Relaxed crystal structures

LaPtSb (P63mc), relaxed in r2SCAN+rVV10:
{"group": "P6_3mc", "cell": {"a": 4.57, "c": 8.325}, "sites": [["La", "2a", 0, 0, 0], ["Pt", "2b", "1/3", "2/3", 0.2767], ["Sb", "2b", "1/3", "2/3", 0.7414]]}

AcPdBi (F-43m), relaxed in r2SCAN+rVV10:
{"group": "F-43m", "cell": {"a": 7.076}, "sites": [["Ac", "4a", 0, 0, 0], ["Pd", "4c", 0.25, 0.25, 0.25], ["Bi", "4b", 0.5, 0.5, 0.5]]}

LaPtSb (F-43m), relaxed in r2SCAN+rVV10:
{"group": "F-43m", "cell": {"a": 6.808}, "sites": [["La", "4a", 0, 0, 0], ["Pt", "4c", 0.25, 0.25, 0.25], ["Sb", "4b", 0.5, 0.5, 0.5]]}

AcPtBi (F-43m), relaxed in r2SCAN+rVV10:
{"group": "F-43m", "cell": {"a": 7.087}, "sites": [["Ac", "4a", 0, 0, 0], ["Pt", "4c", 0.25, 0.25, 0.25], ["Bi", "4b", 0.5, 0.5, 0.5]]}

LaPtSb (P63mc), relaxed in r2SCAN+rVV10:
{"group": "P6_3mc", "cell": {"a": 4.614, "c": 16.906}, "sites": [["La", "2b", "1/3", "2/3", 0.5], ["La", "2b", "1/3", "2/3", 0.7415], ["Pt", "2a", 0, 0, 0.1013], ["Pt", "2b", "1/3", "2/3", 0.3311], ["Sb", "2b", "1/3", "2/3", 0.1232], ["Sb", "2a", 0, 0, 0.3683]]}

AcPtSb (P63mc), relaxed in r2SCAN+rVV10:
{"group": "P6_3mc", "cell": {"a": 4.663, "c": 17.83}, "sites": [["Ac", "2b", "1/3", "2/3", 0.5], ["Ac", "2b", "1/3", "2/3", 0.7409], ["Pt", "2a", 0, 0, 0.108], ["Pt", "2b", "1/3", "2/3", 0.3356], ["Sb", "2b", "1/3", "2/3", 0.1194], ["Sb", "2a", 0, 0, 0.3667]]}

LaPtSb (P63mc), relaxed in r2SCAN+rVV10:
{"group": "P6_3mc", "cell": {"a": 4.626, "c": 25.484}, "sites": [["La", "2b", "1/3", "2/3", 0.5], ["La", "2a", 0, 0, 0.1705], ["La", "2b", "1/3", "2/3", 0.3402], ["Pt", "2a", 0, 0, 0.0579], ["Pt", "2b", "1/3", "2/3", 0.2277], ["Pt", "2b", "1/3", "2/3", 0.907], ["Sb", "2b", "1/3", "2/3", 0.0839], ["Sb", "2b", "1/3", "2/3", 0.7532], ["Sb", "2a", 0, 0, 0.4217]]}

AcPtBi (R3m), relaxed in r2SCAN+rVV10:
{"group": "R3m", "cell": {"a": 4.849, "c": 13.287}, "sites": [["Ac", "3a", 0, 0, 0], ["Pt", "3a", 0, 0, 0.2263], ["Bi", "3a", 0, 0, 0.5038]]}

AcPdSb (F-43m), relaxed in r2SCAN:
{"group": "F-43m", "cell": {"a": 7.023}, "sites": [["Ac", "4a", 0, 0, 0], ["Pd", "4c", 0.25, 0.25, 0.25], ["Sb", "4b", 0.5, 0.5, 0.5]]}

LaPtSb (R3m), relaxed in r2SCAN:
{"group": "R3m", "cell": {"a": 4.683, "c": 12.876}, "sites": [["La", "3a", 0, 0, 0], ["Pt", "3a", 0, 0, 0.2244], ["Sb", "3a", 0, 0, 0.5051]]}

LaPdSb (F-43m), relaxed in r2SCAN+rVV10:
{"group": "F-43m", "cell": {"a": 6.798}, "sites": [["La", "4a", 0, 0, 0], ["Pd", "4c", 0.25, 0.25, 0.25], ["Sb", "4b", 0.5, 0.5, 0.5]]}

LaPdBi (P63mc), relaxed in r2SCAN+rVV10:
{"group": "P6_3mc", "cell": {"a": 4.741, "c": 8.006}, "sites": [["La", "2a", 0, 0, 0], ["Pd", "2b", "1/3", "2/3", 0.3155], ["Bi", "2b", "1/3", "2/3", 0.7311]]}

LaPdBi (P63/mmc), relaxed in r2SCAN+rVV10:
{"group": "P6_3/mmc", "cell": {"a": 4.723, "c": 8.167}, "sites": [["La", "2a", 0, 0, 0], ["Pd", "2c", "1/3", "2/3", 0.25], ["Bi", "2d", "1/3", "2/3", 0.75]]}
